Relaxed structures: Sr0.5Pb0.5TiO3/CaSnO3 on SrTiO3(001)

Each layer is strained to the substrate's lattice, and an alloy is one ordered cell. In a superlattice, the layers' middles were held while the interfaces relaxed.

A superlattice of the two layers (Ca11O72Pb6Sn11Sr7Ti13), relaxed in r2SCAN:
120
Lattice="5.524 0 0 0 5.524 0 0 -0.0014 47.5252" pbc="T T T"
Ti 2.719 2.742 0.099
Sn 0.018 5.481 0.06
O 3.898 1.192 0.334
O 4.329 3.888 0.368
Ca 5.476 2.512 1.948
Ca 2.811 5.269 1.938
O 0.518 0.165 2.036
O 2.288 2.895 1.982
O 3.834 1.077 3.557
O 4.442 3.842 3.552
Sn 2.772 2.755 3.997
Sn 5.509 5.519 4.007
O 1.091 1.656 4.42
O 1.666 4.41 4.414
Ca 2.689 0.266 5.975
O 3.325 2.561 5.985
Ca 0.07 3.027 5.981
O 4.959 5.322 5.988
O 1.089 1.664 7.545
O 1.673 4.426 7.545
Sn 0 0 7.974
Sn 2.762 2.762 7.974
O 3.851 1.098 8.404
O 4.435 3.86 8.404
O 0.557 0.194 9.968
Ca 5.46 2.492 9.968
O 2.205 2.956 9.968
Ca 2.826 5.254 9.968
O 3.851 1.098 11.532
O 4.435 3.86 11.532
Sn 0 0 11.961
Sn 2.762 2.762 11.961
O 1.089 1.664 12.391
O 1.673 4.426 12.391
Ca 2.698 0.27 13.955
O 3.319 2.568 13.955
Ca 0.064 3.032 13.955
O 4.967 5.33 13.955
O 1.091 1.661 15.502
O 1.67 4.428 15.527
Sn 5.518 0.008 15.947
Sn 2.761 2.761 15.945
O 3.845 1.098 16.387
O 4.433 3.864 16.386
O 0.536 0.22 17.937
O 2.21 2.928 17.93
Ca 5.452 2.517 17.968
Ca 2.813 5.25 17.963
O 4.407 3.875 19.547
O 3.83 1.088 19.584
Sn 0.011 0.003 19.926
Sn 2.727 2.754 19.929
O 1.682 4.45 20.22
O 1.028 1.717 20.374
Sr 2.737 0.146 22.021
O 3.166 2.74 21.967
O 5.225 5.364 21.981
Ca 0.016 2.973 22.092
O 1.258 1.472 23.679
O 1.478 4.199 23.744
Ti 5.495 0.125 23.884
Ti 2.796 2.862 23.886
O 4.028 1.245 24.041
O 4.229 4.034 24.076
Sr 2.775 0.049 25.901
O 2.613 2.731 25.865
Pb 0.031 2.916 25.899
O 0.164 5.466 25.863
Ti 0.032 0.092 27.834
O 4.184 1.377 27.785
Ti 2.765 2.82 27.829
O 4.069 4.177 27.758
O 1.48 1.252 27.91
O 1.323 4.046 27.898
Sr 2.778 0.025 29.813
O 2.809 2.763 29.807
Pb 5.523 2.851 29.821
O 5.483 5.463 29.805
Ti 0 -0.001 31.774
O 4.035 1.272 31.775
O 1.302 1.459 31.772
Ti 2.762 2.761 31.774
O 4.222 4.064 31.776
O 1.489 4.251 31.772
O 0.002 -0.001 33.743
Sr 2.762 -0.001 33.743
Pb 0 2.761 33.743
O 2.759 2.761 33.743
Ti 0 -0.001 35.712
O 1.489 1.272 35.713
O 4.222 1.459 35.71
Ti 2.762 2.761 35.712
O 1.302 4.063 35.713
O 4.035 4.251 35.71
Sr 2.762 -0.001 37.681
O 5.522 -0.001 37.681
Pb 0 2.761 37.681
O 2.765 2.761 37.681
O 1.254 1.511 39.611
O 1.472 4.294 39.616
Ti 0.044 5.474 39.636
O 4.005 1.301 39.68
Ti 2.798 2.724 39.667
O 4.188 4.112 39.683
O 0.082 0.075 41.622
Pb 0.097 2.646 41.603
O 2.622 2.786 41.608
Sr 2.792 5.485 41.611
O 4.109 1.416 43.472
O 4.079 4.227 43.494
Ti 2.818 2.738 43.628
Ti 0.008 5.466 43.567
O 1.361 1.428 43.682
O 1.379 4.214 43.678
Sr 2.764 0.034 45.488
O 5.305 0.08 45.542
Pb 0.029 2.694 45.502
O 2.948 2.74 45.568
O 1.191 1.639 47.363
O 1.69 4.361 47.353
